Relaxed structures: InFeF6

A uniaxial stress strained InFeF6 along [11-20]. Positive strain is tensile. The atoms and the rest of the lattice relaxed, so that the only stress is the imposed one.

InFeF6 (P-1), spin-polarized, relaxed in PBEsol (doubtful: two programs disagree under PBEsol):
{"group": "P-1", "cell": {"a": 5.323, "b": 5.323, "c": 5.562, "alpha": 61.42, "beta": 61.41, "gamma": 60.01}, "sites": [["F", "2i", 0.1326, 0.7607, 0.7597], ["F", "2i", 0.2388, 0.6537, 0.2408], ["F", "2i", 0.347, 0.1326, 0.7591], ["Fe", "1a", 0, 0, 0], ["In", "1h", 0.5, 0.5, 0.5]]}

InFeF6 (P-1), spin-polarized, relaxed in r2SCAN (doubtful: two programs disagree under PBEsol):
{"group": "P-1", "cell": {"a": 5.196, "b": 5.196, "c": 5.544, "alpha": 62.06, "beta": 90.0, "gamma": 60.0}, "sites": [["F", "2i", 0.1158, 0.1229, 0.2409], ["F", "2i", 0.2391, 0.1248, 0.7594], ["F", "2i", 0.3635, 0.5204, 0.2408], ["Fe", "1a", 0, 0, 0], ["In", "1f", 0.5, 0, 0.5]]}

InFeF6 (P-1), spin-polarized, relaxed in r2SCAN+rVV10:
{"group": "P-1", "cell": {"a": 5.042, "b": 5.042, "c": 5.517, "alpha": 62.81, "beta": 62.81, "gamma": 60.01}, "sites": [["F", "2i", 0.0962, 0.7619, 0.7592], ["F", "2i", 0.238, 0.6172, 0.2407], ["F", "2i", 0.3829, 0.096, 0.7595], ["Fe", "1a", 0, 0, 0], ["In", "1h", 0.5, 0.5, 0.5]]}

InFeF6 (P-1), spin-polarized, relaxed in PBEsol0:
{"group": "P-1", "cell": {"a": 5.349, "b": 5.349, "c": 5.534, "alpha": 90.0, "beta": 61.1, "gamma": 60.0}, "sites": [["F", "2i", 0.0926, 0.147, 0.2412], ["F", "2i", 0.0939, 0.2399, 0.7591], ["F", "2i", 0.4808, 0.6665, 0.759], ["Fe", "1a", 0, 0, 0], ["In", "1g", 0, 0.5, 0.5]]}

InFeF6 (P-1), -0.5% uniaxial strain along [11-20], spin-polarized, relaxed in HSE06 (doubtful: two programs disagree under PBEsol):
{"group": "P-1", "cell": {"a": 5.443, "b": 5.455, "c": 5.595, "alpha": 60.94, "beta": 60.91, "gamma": 60.07}, "sites": [["F", "2i", 0.1585, 0.3224, 0.7588], ["F", "2i", 0.2406, 0.8415, 0.2408], ["F", "2i", 0.3222, 0.76, 0.7589], ["Fe", "1a", 0, 0, 0], ["In", "1h", 0.5, 0.5, 0.5]]}

InFeF6 (P-1), -0.5% uniaxial strain along [11-20], spin-polarized, relaxed in PBEsol (doubtful: two programs disagree under PBEsol):
{"group": "P-1", "cell": {"a": 5.297, "b": 5.309, "c": 5.559, "alpha": 61.6, "beta": 61.57, "gamma": 60.08}, "sites": [["F", "2i", 0.1302, 0.3489, 0.7594], ["F", "2i", 0.2395, 0.8697, 0.2404], ["F", "2i", 0.3487, 0.7612, 0.7593], ["Fe", "1a", 0, 0, 0], ["In", "1h", 0.5, 0.5, 0.5]]}

InFeF6 (P-1), -0.5% uniaxial strain along [11-20], spin-polarized, relaxed in r2SCAN (doubtful: two programs disagree under PBEsol):
{"group": "P-1", "cell": {"a": 5.168, "b": 5.182, "c": 5.542, "alpha": 62.26, "beta": 62.23, "gamma": 60.09}, "sites": [["F", "2i", 0.1135, 0.3655, 0.7593], ["F", "2i", 0.2395, 0.8862, 0.2405], ["F", "2i", 0.3655, 0.7613, 0.7592], ["Fe", "1a", 0, 0, 0], ["In", "1h", 0.5, 0.5, 0.5]]}

InFeF6 (P-1), -0.5% uniaxial strain along [11-20], spin-polarized, relaxed in r2SCAN+rVV10:
{"group": "P-1", "cell": {"a": 5.017, "b": 5.035, "c": 5.514, "alpha": 90.06, "beta": 117.02, "gamma": 119.88}, "sites": [["F", "2i", 0.1438, 0.905, 0.7592], ["F", "2i", 0.1457, 0.7619, 0.2406], ["F", "2i", 0.478, 0.3833, 0.2404], ["Fe", "1a", 0, 0, 0], ["In", "1g", 0, 0.5, 0.5]]}

InFeF6 (P-1), -0.5% uniaxial strain along [11-20], spin-polarized, relaxed in PBEsol0:
{"group": "P-1", "cell": {"a": 5.319, "b": 5.332, "c": 5.53, "alpha": 61.32, "beta": 61.27, "gamma": 60.08}, "sites": [["F", "2i", 0.1439, 0.3364, 0.7591], ["F", "2i", 0.24, 0.856, 0.2411], ["F", "2i", 0.3366, 0.7603, 0.759], ["Fe", "1a", 0, 0, 0], ["In", "1h", 0.5, 0.5, 0.5]]}

InFeF6 (P-1), -1% uniaxial strain along [11-20], spin-polarized, relaxed in HSE06 (doubtful: two programs disagree under PBEsol):
{"group": "P-1", "cell": {"a": 5.416, "b": 5.44, "c": 5.59, "alpha": 61.14, "beta": 61.06, "gamma": 60.15}, "sites": [["F", "2i", 0.1559, 0.3246, 0.7592], ["F", "2i", 0.2403, 0.8444, 0.2413], ["F", "2i", 0.3253, 0.7597, 0.7592], ["Fe", "1a", 0, 0, 0], ["In", "1h", 0.5, 0.5, 0.5]]}

InFeF6 (P-1), -1% uniaxial strain along [11-20], spin-polarized, relaxed in PBEsol (doubtful: two programs disagree under PBEsol):
{"group": "P-1", "cell": {"a": 5.27, "b": 5.295, "c": 5.556, "alpha": 61.8, "beta": 61.73, "gamma": 60.16}, "sites": [["F", "2i", 0.128, 0.3507, 0.7596], ["F", "2i", 0.2398, 0.8718, 0.2405], ["F", "2i", 0.3509, 0.7613, 0.7593], ["Fe", "1a", 0, 0, 0], ["In", "1h", 0.5, 0.5, 0.5]]}

InFeF6 (P-1), -1% uniaxial strain along [11-20], spin-polarized, relaxed in r2SCAN (doubtful: two programs disagree under PBEsol):
{"group": "P-1", "cell": {"a": 5.142, "b": 5.17, "c": 5.539, "alpha": 62.47, "beta": 62.4, "gamma": 60.18}, "sites": [["F", "2i", 0.112, 0.3665, 0.7597], ["F", "2i", 0.2395, 0.8878, 0.241], ["F", "2i", 0.3674, 0.7612, 0.7594], ["Fe", "1a", 0, 0, 0], ["In", "1h", 0.5, 0.5, 0.5]]}

InFeF6 (P-1), -1% uniaxial strain along [11-20], spin-polarized, relaxed in r2SCAN+rVV10:
{"group": "P-1", "cell": {"a": 4.991, "b": 5.027, "c": 5.511, "alpha": 90.1, "beta": 116.86, "gamma": 119.75}, "sites": [["F", "2i", 0.1452, 0.9061, 0.7588], ["F", "2i", 0.1471, 0.7619, 0.2405], ["F", "2i", 0.4773, 0.3838, 0.2399], ["Fe", "1a", 0, 0, 0], ["In", "1g", 0, 0.5, 0.5]]}

InFeF6 (P-1), -1% uniaxial strain along [11-20], spin-polarized, relaxed in PBEsol0:
{"group": "P-1", "cell": {"a": 5.292, "b": 5.316, "c": 5.526, "alpha": 61.49, "beta": 61.42, "gamma": 60.16}, "sites": [["F", "2i", 0.141, 0.339, 0.7592], ["F", "2i", 0.2404, 0.8588, 0.2409], ["F", "2i", 0.3393, 0.7605, 0.759], ["Fe", "1a", 0, 0, 0], ["In", "1h", 0.5, 0.5, 0.5]]}

InFeF6 (P-1), -1.5% uniaxial strain along [11-20], spin-polarized, relaxed in HSE06 (doubtful: two programs disagree under PBEsol):
{"group": "P-1", "cell": {"a": 5.388, "b": 5.617, "c": 7.793, "alpha": 87.64, "beta": 89.97, "gamma": 89.97}, "sites": [["F", "2i", 0.0877, 0.0003, 0.2405], ["F", "2i", 0.1963, 0.2838, 0.9566], ["F", "2i", 0.215, 0.6968, 0.5441], ["F", "2i", 0.2848, 0.8029, 0.9557], ["F", "2i", 0.304, 0.2159, 0.5433], ["F", "2i", 0.4124, 0.4995, 0.2595], ["Fe", "1a", 0, 0, 0], ["Fe", "1h", 0.5, 0.5, 0.5], ["In", "1b", 0, 0, 0.5], ["In", "1e", 0.5, 0.5, 0]]}

InFeF6 (P-1), -1.5% uniaxial strain along [11-20], spin-polarized, relaxed in PBEsol (doubtful: two programs disagree under PBEsol):
{"group": "P-1", "cell": {"a": 5.243, "b": 5.28, "c": 5.552, "alpha": 61.99, "beta": 61.89, "gamma": 60.24}, "sites": [["F", "2i", 0.1256, 0.3526, 0.7599], ["F", "2i", 0.24, 0.8741, 0.2407], ["F", "2i", 0.3533, 0.7612, 0.7595], ["Fe", "1a", 0, 0, 0], ["In", "1h", 0.5, 0.5, 0.5]]}

InFeF6 (P-1), -1.5% uniaxial strain along [11-20], spin-polarized, relaxed in r2SCAN (doubtful: two programs disagree under PBEsol):
{"group": "P-1", "cell": {"a": 5.116, "b": 5.158, "c": 5.536, "alpha": 90.12, "beta": 117.44, "gamma": 119.73}, "sites": [["F", "2i", 0.1293, 0.8895, 0.7587], ["F", "2i", 0.1303, 0.7611, 0.2403], ["F", "2i", 0.4779, 0.3677, 0.24], ["Fe", "1a", 0, 0, 0], ["In", "1g", 0, 0.5, 0.5]]}

InFeF6 (P-1), -1.5% uniaxial strain along [11-20], spin-polarized, relaxed in r2SCAN+rVV10:
{"group": "P-1", "cell": {"a": 4.966, "b": 5.02, "c": 5.508, "alpha": 90.17, "beta": 116.67, "gamma": 119.64}, "sites": [["F", "2i", 0.1467, 0.9072, 0.7584], ["F", "2i", 0.1475, 0.7613, 0.2398], ["F", "2i", 0.4764, 0.384, 0.24], ["Fe", "1a", 0, 0, 0], ["In", "1g", 0, 0.5, 0.5]]}

InFeF6 (P-1), -1.5% uniaxial strain along [11-20], spin-polarized, relaxed in PBEsol0:
{"group": "P-1", "cell": {"a": 5.266, "b": 5.3, "c": 5.522, "alpha": 61.68, "beta": 61.58, "gamma": 60.22}, "sites": [["F", "2i", 0.1384, 0.3412, 0.7595], ["F", "2i", 0.2404, 0.8615, 0.2412], ["F", "2i", 0.3421, 0.7603, 0.7592], ["Fe", "1a", 0, 0, 0], ["In", "1h", 0.5, 0.5, 0.5]]}

InFeF6 (P-1), -1.5% uniaxial strain along [11-20], other dimensions held, spin-polarized, relaxed in HSE06 (doubtful: two programs disagree under PBEsol):
{"group": "P-1", "cell": {"a": 5.388, "b": 5.45, "c": 5.58, "alpha": 61.0, "beta": 61.13, "gamma": 60.38}, "sites": [["F", "2i", 0.1523, 0.3273, 0.7558], ["F", "2i", 0.2452, 0.8468, 0.2372], ["F", "2i", 0.3237, 0.7609, 0.7581], ["Fe", "1a", 0, 0, 0], ["In", "1h", 0.5, 0.5, 0.5]]}

InFeF6 (P-1), -1.5% uniaxial strain along [11-20], other dimensions held, spin-polarized, relaxed in PBEsol (doubtful: two programs disagree under PBEsol):
{"group": "P-1", "cell": {"a": 5.243, "b": 5.303, "c": 5.543, "alpha": 61.65, "beta": 61.78, "gamma": 60.38}, "sites": [["F", "2i", 0.1247, 0.353, 0.7574], ["F", "2i", 0.2433, 0.8739, 0.2378], ["F", "2i", 0.35, 0.7623, 0.7584], ["Fe", "1a", 0, 0, 0], ["In", "1h", 0.5, 0.5, 0.5]]}

InFeF6 (P-1), -1.5% uniaxial strain along [11-20], other dimensions held, spin-polarized, relaxed in r2SCAN (doubtful: two programs disagree under PBEsol):
{"group": "P-1", "cell": {"a": 5.116, "b": 5.175, "c": 5.526, "alpha": 62.31, "beta": 62.43, "gamma": 60.38}, "sites": [["F", "2i", 0.1086, 0.3689, 0.758], ["F", "2i", 0.2421, 0.8901, 0.2393], ["F", "2i", 0.3673, 0.7618, 0.7589], ["Fe", "1a", 0, 0, 0], ["In", "1h", 0.5, 0.5, 0.5]]}

InFeF6 (P-1), -1.5% uniaxial strain along [11-20], other dimensions held, spin-polarized, relaxed in PBEsol0:
{"group": "P-1", "cell": {"a": 5.266, "b": 5.534, "c": 7.695, "alpha": 87.25, "beta": 90.0, "gamma": 90.0}, "sites": [["F", "2i", 0.0978, 0.0018, 0.2402], ["F", "2i", 0.1864, 0.2926, 0.9512], ["F", "2i", 0.2063, 0.6884, 0.5495], ["F", "2i", 0.294, 0.8119, 0.9507], ["F", "2i", 0.3133, 0.2076, 0.549], ["F", "2i", 0.4021, 0.4984, 0.2598], ["Fe", "1a", 0, 0, 0], ["Fe", "1h", 0.5, 0.5, 0.5], ["In", "1b", 0, 0, 0.5], ["In", "1e", 0.5, 0.5, 0]]}
